Relaxed structures: Sc3CP

In Sc3CP, one C atom in 6 was replaced by N, F or S. All runs used one cell of 30 atoms, in which the atoms and the lattice relaxed.

N substituting for C in Sc3CP (Cmcm), 1 in 6, relaxed in r2SCAN:
{"group": "C2/m", "cell": {"a": 11.037, "b": 10.541, "c": 8.508, "beta": 90.06}, "sites": [["C", "2c", 0, 0, 0.5], ["C", "4g", 0, 0.3321, 0], ["C", "4h", 0, 0.3335, 0.5], ["N", "2a", 0, 0, 0], ["P", "4i", 0.2493, 0.5, 0.2476], ["P", "8j", 0.2469, 0.1655, 0.2468], ["Sc", "4i", 0.063, 0, 0.2475], ["Sc", "4i", 0.1292, 0.5, 0.9464], ["Sc", "4i", 0.1297, 0.5, 0.5554], ["Sc", "8j", 0.0667, 0.3326, 0.2499], ["Sc", "8j", 0.1286, 0.1664, 0.9464], ["Sc", "8j", 0.1291, 0.1668, 0.5565]]}

N substituting for C in Sc3CP (Cmcm), 1 in 6, relaxed in PBEsol:
{"group": "C2/m", "cell": {"a": 10.885, "b": 10.424, "c": 8.445, "beta": 90.02}, "sites": [["C", "2c", 0, 0, 0.5], ["C", "4g", 0, 0.3321, 0], ["C", "4h", 0, 0.3336, 0.5], ["N", "2a", 0, 0, 0], ["P", "4i", 0.2495, 0.5, 0.2483], ["P", "8j", 0.2475, 0.1656, 0.2471], ["Sc", "4i", 0.0635, 0, 0.2473], ["Sc", "4i", 0.1308, 0.5, 0.9475], ["Sc", "4i", 0.1313, 0.5, 0.5539], ["Sc", "8j", 0.0672, 0.3326, 0.2498], ["Sc", "8j", 0.1301, 0.1658, 0.9477], ["Sc", "8j", 0.1308, 0.1669, 0.5546]]}

F substituting for C in Sc3CP (Cmcm), 1 in 6, relaxed in r2SCAN:
{"group": "C2/m", "cell": {"a": 11.038, "b": 10.635, "c": 8.496, "beta": 90.37}, "sites": [["C", "2c", 0, 0, 0.5], ["C", "4g", 0, 0.3353, 0], ["C", "4h", 0, 0.3344, 0.5], ["F", "2a", 0, 0, 0], ["P", "4i", 0.2437, 0, 0.2408], ["P", "8j", 0.243, 0.1619, 0.7522], ["Sc", "4i", 0.0594, 0, 0.7453], ["Sc", "4i", 0.13, 0.5, 0.4461], ["Sc", "4i", 0.1315, 0.5, 0.0523], ["Sc", "8j", 0.0693, 0.3331, 0.75], ["Sc", "8j", 0.1284, 0.1687, 0.4412], ["Sc", "8j", 0.1337, 0.1832, 0.0575]]}

F substituting for C in Sc3CP (Cmcm), 1 in 6, relaxed in PBEsol:
{"group": "C2/m", "cell": {"a": 10.884, "b": 10.508, "c": 8.434, "beta": 90.39}, "sites": [["C", "2c", 0, 0, 0.5], ["C", "4g", 0, 0.3351, 0], ["C", "4h", 0, 0.3347, 0.5], ["F", "2a", 0, 0, 0], ["P", "4i", 0.2435, 0, 0.2417], ["P", "8j", 0.2442, 0.1627, 0.7523], ["Sc", "4i", 0.0609, 0, 0.7455], ["Sc", "4i", 0.1317, 0.5, 0.4472], ["Sc", "4i", 0.133, 0.5, 0.0512], ["Sc", "8j", 0.0692, 0.3335, 0.75], ["Sc", "8j", 0.1298, 0.1683, 0.4432], ["Sc", "8j", 0.1348, 0.1808, 0.0546]]}

S substituting for C in Sc3CP (Cmcm), 1 in 6, relaxed in r2SCAN:
{"group": "C2/m", "cell": {"a": 11.131, "b": 10.679, "c": 8.587, "beta": 90.44}, "sites": [["C", "2c", 0, 0, 0.5], ["C", "4g", 0, 0.3371, 0], ["C", "4h", 0, 0.3337, 0.5], ["P", "4i", 0.2495, 0.5, 0.7515], ["P", "8j", 0.2462, 0.1657, 0.7469], ["S", "2a", 0, 0, 0], ["Sc", "4i", 0.073, 0, 0.7348], ["Sc", "4i", 0.1288, 0.5, 0.4469], ["Sc", "4i", 0.1316, 0.5, 0.0522], ["Sc", "8j", 0.0687, 0.334, 0.7494], ["Sc", "8j", 0.1284, 0.1678, 0.4423], ["Sc", "8j", 0.1354, 0.1835, 0.0568]]}

S substituting for C in Sc3CP (Cmcm), 1 in 6, relaxed in PBEsol:
{"group": "C2/m", "cell": {"a": 10.976, "b": 10.56, "c": 8.519, "beta": 90.48}, "sites": [["C", "2c", 0, 0, 0.5], ["C", "4g", 0, 0.3374, 0], ["C", "4h", 0, 0.3338, 0.5], ["P", "4i", 0.2499, 0.5, 0.7521], ["P", "8j", 0.2471, 0.1659, 0.7468], ["S", "2a", 0, 0, 0], ["Sc", "4i", 0.0737, 0, 0.7353], ["Sc", "4i", 0.1303, 0.5, 0.448], ["Sc", "4i", 0.1331, 0.5, 0.0515], ["Sc", "8j", 0.0687, 0.3338, 0.7496], ["Sc", "8j", 0.1298, 0.1674, 0.4433], ["Sc", "8j", 0.1366, 0.1821, 0.0551]]}
